Relaxed surfaces of Fe2Ga (P-3m1)

Miller indices refer to the conventional cell with roughly a = 4.1 Å, c = 2.6 Å. A slab's termination, or an adsorbate's site, needn't be the most stable one. Unless it was free, the lattice is the bulk crystal's, which may come from another functional.

A (01-11) slab (10 Fe and 5 Ga atoms, net moment 23.5 μB), relaxed in RPBE:
15
Lattice="4.1346 0 0 -2.0673 4.4289 0 0 0 22.7002" pbc="T T F"
Ga 0 1.566 6.845
Fe 2.067 0.133 7.226
Fe 2.067 3.125 7.308
Fe 2.067 1.567 9.237
Ga 0 3.014 9.192
Fe 0 0.167 9.302
Fe 2.067 3.085 11.316
Ga 2.067 0.173 11.35
Fe 0 1.689 11.384
Fe 0 0.179 13.398
Ga 2.067 1.761 13.508
Fe 0 3.208 13.463
Fe 0 1.649 15.392
Fe 2.067 0.213 15.474
Ga 2.067 3.208 15.855

A (01-11) slab with H added as an adsorbate (30 Fe, 15 Ga and 1 H atoms, net moment 70.9 μB), relaxed in RPBE with the first 27 atoms held:
46
Lattice="-6.2019 4.4289 0 -6.2019 -4.4289 0 0 0 22.7002" pbc="T T F"
Ga -6.202 -2.862 5.595
Ga -8.269 1.566 5.595
Ga -4.135 1.566 5.595
Fe -10.337 0.133 5.976
Fe -6.202 0.133 5.976
Fe -2.067 0.133 5.976
Fe -8.269 -1.304 6.058
Fe -4.135 -1.304 6.058
Fe -6.202 3.125 6.058
Ga -10.337 -1.415 7.942
Ga -6.202 -1.415 7.942
Ga -2.067 -1.415 7.942
Fe -8.269 -2.862 7.987
Fe -4.135 -2.862 7.987
Fe -6.202 1.567 7.987
Fe -6.202 -4.262 8.052
Fe -8.269 0.167 8.052
Fe -4.135 0.167 8.052
Fe -6.202 -2.74 10.134
Fe -8.269 -1.343 10.066
Fe -4.135 -1.343 10.066
Ga -10.337 0.173 10.1
Ga -6.202 0.173 10.1
Ga -2.067 0.173 10.1
Fe -8.269 1.689 10.134
Fe -4.135 1.689 10.134
Fe -6.202 3.085 10.066
Fe -8.276 0.185 12.129
Fe -6.203 -4.257 12.171
Ga -4.15 -2.663 12.249
Fe -10.329 -1.23 12.211
Fe -6.215 -1.217 12.237
Fe -2.074 -1.228 12.207
Fe -4.132 0.181 12.153
Ga -6.203 1.759 12.231
Ga -8.265 -2.685 12.279
Fe -4.095 1.649 14.145
Fe -8.296 1.654 14.124
Fe -6.262 -2.77 14.202
Fe -10.391 0.22 14.213
Fe -6.181 0.269 14.227
Fe -2.044 0.149 14.28
Ga -4.167 -1.228 14.581
Ga -8.273 -1.08 14.552
Ga -6.195 3.107 14.613
H -7.35 -3.379 15.392

A (01-11) slab with Cl added as an adsorbate (1 Cl, 30 Fe and 15 Ga atoms, net moment 71.2 μB), relaxed in RPBE with the first 27 atoms held:
46
Lattice="-6.2019 4.4289 0 -6.2019 -4.4289 0 0 0 22.7002" pbc="T T F"
Ga -6.202 -2.862 5.595
Ga -8.269 1.566 5.595
Ga -4.135 1.566 5.595
Fe -10.337 0.133 5.976
Fe -6.202 0.133 5.976
Fe -2.067 0.133 5.976
Fe -8.269 -1.304 6.058
Fe -4.135 -1.304 6.058
Fe -6.202 3.125 6.058
Ga -10.337 -1.415 7.942
Ga -6.202 -1.415 7.942
Ga -2.067 -1.415 7.942
Fe -8.269 -2.862 7.987
Fe -4.135 -2.862 7.987
Fe -6.202 1.567 7.987
Fe -6.202 -4.262 8.052
Fe -8.269 0.167 8.052
Fe -4.135 0.167 8.052
Fe -6.202 -2.74 10.134
Fe -8.269 -1.343 10.066
Fe -4.135 -1.343 10.066
Ga -10.337 0.173 10.1
Ga -6.202 0.173 10.1
Ga -2.067 0.173 10.1
Fe -8.269 1.689 10.134
Fe -4.135 1.689 10.134
Fe -6.202 3.085 10.066
Fe -8.275 0.203 12.092
Fe -6.2 -4.266 12.194
Ga -4.157 -2.658 12.229
Fe -10.31 -1.235 12.232
Fe -2.068 -1.234 12.187
Fe -4.125 0.168 12.169
Ga -6.19 1.758 12.206
Ga -8.255 -2.718 12.321
Fe -6.228 -1.221 12.252
Fe -8.279 1.687 14.091
Fe -10.42 0.274 14.206
Fe -6.127 0.294 14.211
Fe -4.018 1.629 14.175
Fe -6.307 -2.763 14.251
Fe -2.042 0.006 14.323
Ga -8.275 -0.92 14.464
Ga -4.201 -1.304 14.61
Ga -6.109 3.036 14.597
Cl -7.711 -3.332 16.285

A (01-11) slab (30 Fe and 15 Ga atoms, net moment 70.6 μB), relaxed in RPBE with the first 27 atoms held:
45
Lattice="-6.2019 4.4289 0 -6.2019 -4.4289 0 0 0 22.7002" pbc="T T F"
Ga -6.202 -2.862 5.595
Ga -8.269 1.566 5.595
Ga -4.135 1.566 5.595
Fe -10.337 0.133 5.976
Fe -6.202 0.133 5.976
Fe -2.067 0.133 5.976
Fe -8.269 -1.304 6.058
Fe -4.135 -1.304 6.058
Fe -6.202 3.125 6.058
Ga -10.337 -1.415 7.942
Ga -6.202 -1.415 7.942
Ga -2.067 -1.415 7.942
Fe -8.269 -2.862 7.987
Fe -4.135 -2.862 7.987
Fe -6.202 1.567 7.987
Fe -6.202 -4.262 8.052
Fe -8.269 0.167 8.052
Fe -4.135 0.167 8.052
Fe -6.202 -2.74 10.134
Fe -8.269 -1.343 10.066
Fe -4.135 -1.343 10.066
Ga -10.337 0.173 10.1
Ga -6.202 0.173 10.1
Ga -2.067 0.173 10.1
Fe -8.269 1.689 10.134
Fe -4.135 1.689 10.134
Fe -6.202 3.085 10.066
Fe -6.198 -4.247 12.147
Fe -8.269 0.177 12.148
Fe -4.137 0.182 12.147
Fe -10.337 -1.228 12.208
Fe -6.2 -1.227 12.208
Fe -2.067 -1.217 12.218
Ga -8.268 -2.671 12.253
Ga -4.129 -2.669 12.257
Ga -6.206 1.76 12.256
Fe -6.191 -2.78 14.14
Fe -8.269 1.645 14.142
Fe -4.144 1.649 14.141
Fe -10.333 0.202 14.217
Fe -6.204 0.203 14.217
Fe -2.067 0.227 14.23
Ga -8.268 -1.234 14.602
Ga -4.128 -1.215 14.599
Ga -6.208 3.214 14.599
